Relaxed structures: P6/mmm SrAg5(0001) on P63/mmc Zr(0001)

1 cell of SrAg5(0001) on 3 of Zr(0001), with [2-1-10] along [1-100]; the film is strained by −1.6% and −1.6% in the plane and +1.5% along its normal. The learned potential PET-MAD placed the film on the substrate, for up to three pairs of terminations. DFT then relaxed up to 6 Å on each side of the interface, with the rest of the substrate held and the rest of the film rigid, and the same atoms of each slab alone.

The interface (15 Ag, 3 Sr and 15 Zr atoms), relaxed in r2SCAN+rVV10:
33
Lattice="0 5.6055 0 -4.8545 -2.8027 0 0 0 38.4" pbc="T T F"
Zr -3.248 -1.869 7.18
Zr -1.63 0.934 7.18
Zr -0.012 3.737 7.18
Zr -4.854 -0.936 9.607
Zr -3.236 1.866 9.607
Zr -1.617 4.669 9.607
Zr -3.236 -1.868 12.215
Zr -1.618 0.934 12.215
Zr 0 3.737 12.215
Zr -4.851 -0.853 14.804
Zr -3.306 1.824 14.804
Zr -1.544 4.628 14.816
Zr -1.613 0.936 17.194
Zr -3.237 3.729 17.194
Zr -4.848 0.929 17.49
Ag -2.465 -0.448 19.629
Ag -0.003 0.894 19.629
Ag -2.396 2.355 19.629
Sr -0.002 3.735 21.705
Ag -3.231 -1.859 21.972
Ag -1.626 0.92 21.972
Ag -2.427 -0.47 24.268
Ag -0.003 0.937 24.255
Ag -2.434 2.332 24.255
Ag -3.24 -1.869 26.558
Ag -1.622 0.933 26.558
Sr -0.004 3.736 26.558
Ag -2.433 -0.47 28.871
Ag -0.005 0.935 28.871
Ag -2.433 2.333 28.87
Sr -0.006 3.74 30.971
Ag -3.245 -1.868 31.215
Ag -1.626 0.941 31.212

The strained slab of P6/mmm SrAg5(0001) alone (15 Ag and 3 Sr atoms), relaxed in r2SCAN+rVV10:
18
Lattice="0 5.6055 0 -4.8545 -2.8027 0 0 0 25.6" pbc="T T F"
Ag -2.428 -0.468 7.031
Ag -0.001 0.933 7.034
Ag -2.428 2.334 7.034
Sr 0 3.736 9.141
Ag -3.229 -1.857 9.311
Ag -1.626 0.919 9.311
Ag -4.852 -1.871 11.592
Ag -2.425 -0.469 11.602
Ag -2.425 2.333 11.592
Sr -4.851 0.931 13.906
Ag -1.614 0.931 13.906
Ag -3.232 3.734 13.906
Ag -4.851 -1.87 16.219
Ag -2.425 -0.472 16.219
Ag -2.425 2.331 16.218
Sr -4.853 0.935 18.319
Ag -1.618 0.939 18.56
Ag -3.238 3.735 18.564

The interface (15 Ag, 3 Sr and 15 Zr atoms), relaxed in r2SCAN+rVV10:
33
Lattice="0 5.6055 0 -4.8545 -2.8027 0 0 0 38.4" pbc="T T F"
Zr -3.248 -1.869 7.116
Zr -1.63 0.934 7.116
Zr -0.012 3.737 7.116
Zr -4.854 -0.936 9.543
Zr -3.236 1.866 9.543
Zr -1.617 4.669 9.543
Zr -3.236 -1.868 12.151
Zr -1.618 0.934 12.151
Zr 0 3.737 12.151
Zr -1.619 -0.932 14.74
Zr -3.235 1.868 14.749
Zr -0.002 1.872 14.738
Zr -3.234 -1.859 17.212
Zr -1.611 0.931 17.214
Zr -0.006 3.731 17.213
Ag -3.229 -0.003 19.618
Ag -1.612 2.801 19.618
Sr 0 0.002 20.335
Ag -4.849 0 22.09
Ag -2.42 1.396 22.074
Ag -2.424 4.199 22.091
Ag -3.219 0.009 24.395
Ag -1.62 2.776 24.395
Sr -4.845 2.793 24.548
Ag -4.846 -0.01 26.72
Ag -2.418 1.392 26.72
Ag -2.418 4.194 26.72
Ag -3.224 -0.007 29.005
Ag -1.608 2.799 29.005
Sr -4.843 2.795 29.121
Ag -4.852 -0.007 31.294
Ag -2.428 1.397 31.292
Ag -2.427 4.197 31.292

The strained slab of P6/mmm SrAg5(0001) alone (15 Ag and 3 Sr atoms), relaxed in r2SCAN+rVV10:
18
Lattice="0 5.6055 0 -4.8545 -2.8027 0 0 0 25.6" pbc="T T F"
Ag -3.222 -0.019 7.037
Ag -1.606 2.782 7.038
Sr -4.841 2.783 7.273
Ag -4.841 -0.02 9.375
Ag -2.413 1.381 9.365
Ag -2.414 4.184 9.375
Ag -3.211 -0.004 11.673
Sr -4.839 2.782 11.718
Ag -1.613 2.764 11.673
Ag -4.838 -0.022 13.99
Ag -2.411 1.379 13.99
Ag -2.411 4.182 13.99
Ag -3.217 -0.019 16.275
Ag -1.601 2.787 16.276
Sr -4.836 2.783 16.391
Ag -4.845 -0.019 18.564
Ag -2.421 1.385 18.563
Ag -2.42 4.184 18.562
